Relaxed structures from a DFT study of EtCOOH adsorbed on bare Ir(111)

They can include metastable forms and reference structures, such as a clean host or a free molecule. Learned potentials proposed many of the starting structures, and made any amorphous part.

A slab (C3H6Ir64O2), relaxed in r2SCAN+rVV10 with the first 32 atoms held:
75
Lattice="10.8437 0 0 -5.4218 9.3909 0 0 0 28" pbc="T T F"
Ir 0 1.565 5
Ir 2.711 1.565 5
Ir 5.422 1.565 5
Ir 8.133 1.565 5
Ir -1.355 3.913 5
Ir 1.355 3.913 5
Ir 4.066 3.913 5
Ir 6.777 3.913 5
Ir -2.711 6.261 5
Ir 0 6.261 5
Ir 2.711 6.261 5
Ir 5.422 6.261 5
Ir -4.066 8.608 5
Ir -1.355 8.608 5
Ir 1.355 8.608 5
Ir 4.066 8.608 5
Ir 1.355 0.783 7.213
Ir 4.066 0.783 7.213
Ir 6.777 0.783 7.213
Ir 9.488 0.783 7.213
Ir 0 3.13 7.213
Ir 2.711 3.13 7.213
Ir 5.422 3.13 7.213
Ir 8.133 3.13 7.213
Ir -1.355 5.478 7.213
Ir 1.355 5.478 7.213
Ir 4.066 5.478 7.213
Ir 6.777 5.478 7.213
Ir -2.711 7.826 7.213
Ir 0 7.826 7.213
Ir 2.711 7.826 7.213
Ir 5.422 7.826 7.213
Ir 1.357 2.347 9.393
Ir 4.071 2.343 9.39
Ir 6.786 2.345 9.392
Ir -1.351 2.354 9.412
Ir -2.695 4.687 9.416
Ir -0.005 4.687 9.417
Ir 2.715 4.692 9.388
Ir 5.429 4.692 9.389
Ir -4.06 7.039 9.387
Ir -1.349 7.036 9.395
Ir 1.362 7.039 9.384
Ir 4.072 7.038 9.389
Ir -5.417 9.387 9.389
Ir -2.704 9.387 9.392
Ir 0.005 9.386 9.392
Ir 2.717 9.386 9.388
Ir 0.02 1.542 11.556
Ir 8.123 1.545 11.555
Ir 2.716 1.562 11.566
Ir 5.426 1.561 11.564
Ir -1.348 3.909 11.639
Ir 1.383 3.908 11.561
Ir 4.071 3.91 11.562
Ir 6.76 3.905 11.561
Ir -2.719 6.279 11.565
Ir 0.016 6.275 11.563
Ir 2.715 6.258 11.562
Ir 5.426 6.258 11.562
Ir -4.064 8.604 11.562
Ir -1.35 8.61 11.567
Ir 1.362 8.604 11.563
Ir 4.07 8.604 11.563
H -1.334 5.988 13.635
O -1.367 3.628 13.75
O -1.352 5.719 14.6
C -1.372 4.419 14.703
H -0.579 1.937 15.699
H 8.508 1.992 15.68
C -1.402 3.896 16.104
C 9.394 2.381 16.181
H -0.522 4.307 16.611
H -2.263 4.362 16.594
H 9.372 2.059 17.221

A slab (C3H6Ir64O2), relaxed in r2SCAN+rVV10 with the first 32 atoms held:
75
Lattice="10.8437 0 0 -5.4218 9.3909 0 0 0 28" pbc="T T F"
Ir 0 1.565 5
Ir 2.711 1.565 5
Ir 5.422 1.565 5
Ir 8.133 1.565 5
Ir -1.355 3.913 5
Ir 1.355 3.913 5
Ir 4.066 3.913 5
Ir 6.777 3.913 5
Ir -2.711 6.261 5
Ir 0 6.261 5
Ir 2.711 6.261 5
Ir 5.422 6.261 5
Ir -4.066 8.608 5
Ir -1.355 8.608 5
Ir 1.355 8.608 5
Ir 4.066 8.608 5
Ir 1.355 0.783 7.213
Ir 4.066 0.783 7.213
Ir 6.777 0.783 7.213
Ir 9.488 0.783 7.213
Ir 0 3.13 7.213
Ir 2.711 3.13 7.213
Ir 5.422 3.13 7.213
Ir 8.133 3.13 7.213
Ir -1.355 5.478 7.213
Ir 1.355 5.478 7.213
Ir 4.066 5.478 7.213
Ir 6.777 5.478 7.213
Ir -2.711 7.826 7.213
Ir 0 7.826 7.213
Ir 2.711 7.826 7.213
Ir 5.422 7.826 7.213
Ir -1.349 2.344 9.386
Ir 1.361 2.347 9.39
Ir 4.071 2.345 9.389
Ir 6.783 2.342 9.391
Ir -2.706 4.693 9.391
Ir 0.008 4.693 9.385
Ir 2.715 4.695 9.388
Ir 5.427 4.694 9.39
Ir -4.062 7.039 9.392
Ir -1.347 7.043 9.39
Ir 4.069 7.043 9.389
Ir 1.361 7.052 9.422
Ir -5.419 9.387 9.391
Ir -2.705 9.388 9.39
Ir 0.012 9.383 9.413
Ir 2.707 9.382 9.415
Ir 0.004 1.563 11.563
Ir 2.714 1.563 11.563
Ir 5.419 1.585 11.556
Ir 8.143 1.581 11.555
Ir -1.351 3.909 11.563
Ir 1.359 3.906 11.563
Ir 4.07 3.911 11.563
Ir 6.783 3.911 11.563
Ir -0.016 6.243 11.558
Ir 2.734 6.238 11.568
Ir -2.707 6.256 11.564
Ir 5.426 6.257 11.566
Ir -4.063 8.607 11.564
Ir -1.377 8.602 11.56
Ir 1.365 8.604 11.64
Ir 4.093 8.604 11.562
H 1.42 6.518 13.62
O 1.244 8.873 13.755
O 1.207 6.768 14.569
C 1.075 8.06 14.676
H 4.314 0.186 15.118
H -1.457 7.919 15.626
C -0.912 8.828 15.887
C 0.595 8.552 16
H 6.551 0.082 16.237
H 0.803 7.802 16.763
H -1.294 9.198 16.838

A slab (C3H6Ir64O2), relaxed in r2SCAN+rVV10 with the first 32 atoms held:
75
Lattice="10.8437 0 0 -5.4218 9.3909 0 0 0 28" pbc="T T F"
Ir 0 1.565 5
Ir 2.711 1.565 5
Ir 5.422 1.565 5
Ir 8.133 1.565 5
Ir -1.355 3.913 5
Ir 1.355 3.913 5
Ir 4.066 3.913 5
Ir 6.777 3.913 5
Ir -2.711 6.261 5
Ir 0 6.261 5
Ir 2.711 6.261 5
Ir 5.422 6.261 5
Ir -4.066 8.608 5
Ir -1.355 8.608 5
Ir 1.355 8.608 5
Ir 4.066 8.608 5
Ir 1.355 0.783 7.213
Ir 4.066 0.783 7.213
Ir 6.777 0.783 7.213
Ir 9.488 0.783 7.213
Ir 0 3.13 7.213
Ir 2.711 3.13 7.213
Ir 5.422 3.13 7.213
Ir 8.133 3.13 7.213
Ir -1.355 5.478 7.213
Ir 1.355 5.478 7.213
Ir 4.066 5.478 7.213
Ir 6.777 5.478 7.213
Ir -2.711 7.826 7.213
Ir 0 7.826 7.213
Ir 2.711 7.826 7.213
Ir 5.422 7.826 7.213
Ir -1.353 2.347 9.392
Ir 1.362 2.344 9.391
Ir 4.076 2.344 9.389
Ir 6.782 2.354 9.415
Ir 0.006 4.693 9.388
Ir 2.72 4.692 9.389
Ir 5.437 4.686 9.422
Ir 8.13 4.689 9.414
Ir -4.059 7.037 9.389
Ir -1.349 7.039 9.388
Ir 1.363 7.039 9.39
Ir 4.073 7.038 9.388
Ir -5.415 9.388 9.39
Ir -2.705 9.388 9.393
Ir 0.007 9.388 9.389
Ir 2.716 9.387 9.387
Ir 5.414 1.548 11.56
Ir 8.151 1.544 11.556
Ir 0.005 1.562 11.564
Ir 2.715 1.562 11.565
Ir -1.326 3.908 11.555
Ir 1.361 3.911 11.563
Ir 4.046 3.902 11.567
Ir 6.783 3.907 11.639
Ir -2.698 6.279 11.558
Ir 0.004 6.259 11.564
Ir 2.711 6.261 11.563
Ir 5.422 6.286 11.561
Ir -4.061 8.607 11.565
Ir -1.35 8.605 11.565
Ir 1.36 8.606 11.563
Ir 4.071 8.606 11.561
H 4.955 4.926 13.623
O 7.06 3.852 13.755
O 5.268 4.953 14.575
C 6.438 4.389 14.683
H -1.902 5.257 15.209
H -3.045 6.516 15.694
C 7.083 4.484 16.026
C -2.644 5.536 15.958
H 7.504 3.507 16.268
H 6.332 4.749 16.769
H -2.15 5.616 16.926

A slab (C3H6Ir64O2), relaxed in r2SCAN+rVV10 with the first 32 atoms held:
75
Lattice="10.8437 0 0 -5.4218 9.3909 0 0 0 28" pbc="T T F"
Ir 0 1.565 5
Ir 2.711 1.565 5
Ir 5.422 1.565 5
Ir 8.133 1.565 5
Ir -1.355 3.913 5
Ir 1.355 3.913 5
Ir 4.066 3.913 5
Ir 6.777 3.913 5
Ir -2.711 6.261 5
Ir 0 6.261 5
Ir 2.711 6.261 5
Ir 5.422 6.261 5
Ir -4.066 8.608 5
Ir -1.355 8.608 5
Ir 1.355 8.608 5
Ir 4.066 8.608 5
Ir 1.355 0.783 7.213
Ir 4.066 0.783 7.213
Ir 6.777 0.783 7.213
Ir 9.488 0.783 7.213
Ir 0 3.13 7.213
Ir 2.711 3.13 7.213
Ir 5.422 3.13 7.213
Ir 8.133 3.13 7.213
Ir -1.355 5.478 7.213
Ir 1.355 5.478 7.213
Ir 4.066 5.478 7.213
Ir 6.777 5.478 7.213
Ir -2.711 7.826 7.213
Ir 0 7.826 7.213
Ir 2.711 7.826 7.213
Ir 5.422 7.826 7.213
Ir -1.349 2.346 9.387
Ir 1.361 2.345 9.385
Ir 4.072 2.346 9.391
Ir 6.783 2.345 9.391
Ir -2.702 4.694 9.392
Ir 0.005 4.705 9.419
Ir 2.712 4.694 9.395
Ir 5.426 4.691 9.392
Ir -4.061 7.04 9.389
Ir -1.343 7.036 9.411
Ir 1.351 7.035 9.416
Ir 4.071 7.04 9.386
Ir -5.417 9.389 9.389
Ir -2.706 9.389 9.389
Ir 0.006 9.385 9.391
Ir 2.717 9.387 9.386
Ir 0.004 1.563 11.563
Ir 2.713 1.564 11.562
Ir 5.428 1.564 11.564
Ir 8.138 1.562 11.563
Ir -1.363 3.897 11.56
Ir 1.37 3.89 11.567
Ir 4.074 3.908 11.568
Ir 6.781 3.909 11.564
Ir -2.732 6.253 11.557
Ir 0.004 6.255 11.637
Ir 2.741 6.26 11.561
Ir 5.426 6.261 11.562
Ir -4.063 8.607 11.562
Ir -1.36 8.63 11.556
Ir 1.366 8.626 11.558
Ir 4.071 8.607 11.563
H 1.784 5.201 13.637
O -0.196 6.484 13.749
O 1.654 5.497 14.586
C 0.579 6.228 14.684
H -0.048 8.815 15.169
H 1.64 8.549 15.621
C 0.606 8.358 15.913
C 0.332 6.852 16.018
H -0.713 6.68 16.281
H 0.972 6.378 16.761
H 0.427 8.836 16.876

A slab (C3H6Ir64O2), relaxed in rev-vdW-DF2 with the first 32 atoms held:
75
Lattice="10.9141 0 0 -5.4571 9.4519 0 0 0 28.182" pbc="T T F"
Ir 0 1.575 5.033
Ir 2.729 1.575 5.033
Ir 5.457 1.575 5.033
Ir 8.186 1.575 5.033
Ir -1.364 3.938 5.033
Ir 1.364 3.938 5.033
Ir 4.092 3.938 5.033
Ir 6.821 3.938 5.033
Ir -2.729 6.302 5.033
Ir 0 6.302 5.033
Ir 2.729 6.302 5.033
Ir 5.457 6.302 5.033
Ir -4.092 8.664 5.033
Ir -1.364 8.664 5.033
Ir 1.364 8.664 5.033
Ir 4.092 8.664 5.033
Ir 1.364 0.788 7.26
Ir 4.092 0.788 7.26
Ir 6.821 0.788 7.26
Ir 9.55 0.788 7.26
Ir 0 3.15 7.26
Ir 2.729 3.15 7.26
Ir 5.457 3.15 7.26
Ir 8.186 3.15 7.26
Ir -1.364 5.514 7.26
Ir 1.364 5.514 7.26
Ir 4.092 5.514 7.26
Ir 6.821 5.514 7.26
Ir -2.729 7.877 7.26
Ir 0 7.877 7.26
Ir 2.729 7.877 7.26
Ir 5.457 7.877 7.26
Ir 2.731 4.723 9.449
Ir 5.463 4.723 9.449
Ir -4.088 7.085 9.448
Ir 1.37 7.085 9.445
Ir 4.098 7.084 9.45
Ir -5.453 9.449 9.449
Ir 2.734 9.447 9.448
Ir -1.36 2.37 9.474
Ir 1.365 2.362 9.453
Ir 4.097 2.359 9.451
Ir 6.829 2.361 9.452
Ir -2.714 4.718 9.476
Ir -0.006 4.717 9.478
Ir -1.359 7.083 9.455
Ir -2.723 9.449 9.452
Ir 0.004 9.448 9.453
Ir 0.018 1.552 11.631
Ir 2.733 1.573 11.641
Ir 5.459 1.572 11.639
Ir 8.174 1.556 11.629
Ir 1.39 3.933 11.637
Ir 4.096 3.937 11.637
Ir 6.802 3.931 11.636
Ir -2.737 6.321 11.639
Ir 0.013 6.317 11.638
Ir 2.731 6.3 11.638
Ir 5.46 6.299 11.638
Ir -4.092 8.661 11.637
Ir -1.36 8.667 11.642
Ir 1.369 8.66 11.639
Ir 4.095 8.661 11.638
Ir -1.359 3.936 11.715
H -1.306 6.028 13.717
O -1.397 3.652 13.842
O -1.347 5.758 14.695
C -1.4 4.45 14.8
H -0.82 1.89 15.8
H 8.335 2.105 15.794
C -1.466 3.928 16.207
C 9.264 2.418 16.289
H -0.539 4.256 16.708
H -2.281 4.473 16.712
H 9.222 2.102 17.339

A slab (C3H6Ir64O2), relaxed in vdW-DF2 with the first 32 atoms held:
75
Lattice="11.2731 0 0 -5.6365 9.7628 0 0 0 29.1088" pbc="T T F"
Ir 0 1.627 5.198
Ir 2.818 1.627 5.198
Ir 5.637 1.627 5.198
Ir 8.455 1.627 5.198
Ir -1.409 4.068 5.198
Ir 1.409 4.068 5.198
Ir 4.227 4.068 5.198
Ir 7.045 4.068 5.198
Ir -2.818 6.509 5.198
Ir 0 6.509 5.198
Ir 2.818 6.509 5.198
Ir 5.637 6.509 5.198
Ir -4.227 8.949 5.198
Ir -1.409 8.949 5.198
Ir 1.409 8.949 5.198
Ir 4.227 8.949 5.198
Ir 1.409 0.814 7.499
Ir 4.227 0.814 7.499
Ir 7.045 0.814 7.499
Ir 9.864 0.814 7.499
Ir 0 3.254 7.499
Ir 2.818 3.254 7.499
Ir 5.637 3.254 7.499
Ir 8.455 3.254 7.499
Ir -1.409 5.695 7.499
Ir 1.409 5.695 7.499
Ir 4.227 5.695 7.499
Ir 7.045 5.695 7.499
Ir -2.818 8.136 7.499
Ir 0 8.136 7.499
Ir 2.818 8.136 7.499
Ir 5.637 8.136 7.499
Ir 1.413 7.32 9.749
Ir 2.821 -0.001 9.758
Ir -1.408 2.45 9.782
Ir 1.406 2.442 9.759
Ir 4.228 2.438 9.757
Ir 7.051 2.441 9.758
Ir -2.806 4.875 9.786
Ir -0.011 4.874 9.789
Ir 2.818 4.88 9.754
Ir 5.64 4.88 9.754
Ir -4.225 7.32 9.753
Ir -1.407 7.317 9.761
Ir 4.229 7.319 9.756
Ir -5.635 9.761 9.754
Ir 0 9.761 9.758
Ir 2.821 9.76 9.754
Ir 0.019 1.6 12.012
Ir 2.821 1.626 12.023
Ir 5.638 1.625 12.021
Ir 8.439 1.604 12.01
Ir 1.439 4.065 12.018
Ir 4.229 4.067 12.019
Ir 7.021 4.062 12.017
Ir -2.83 6.534 12.021
Ir 0.013 6.53 12.019
Ir 2.818 6.508 12.02
Ir 5.638 6.507 12.019
Ir -4.227 8.946 12.02
Ir 1.412 8.945 12.021
Ir 4.228 8.947 12.021
Ir -1.406 8.952 12.024
Ir -1.404 4.067 12.094
O -1.433 3.773 14.346
H -1.305 6.164 14.305
C -1.401 4.535 15.327
O -1.333 5.867 15.256
H -0.771 1.964 16.315
H 8.749 2.15 16.341
C -1.436 3.997 16.743
C 9.677 2.47 16.818
H -0.513 4.327 17.23
H -2.248 4.514 17.264
H 9.658 2.152 17.86
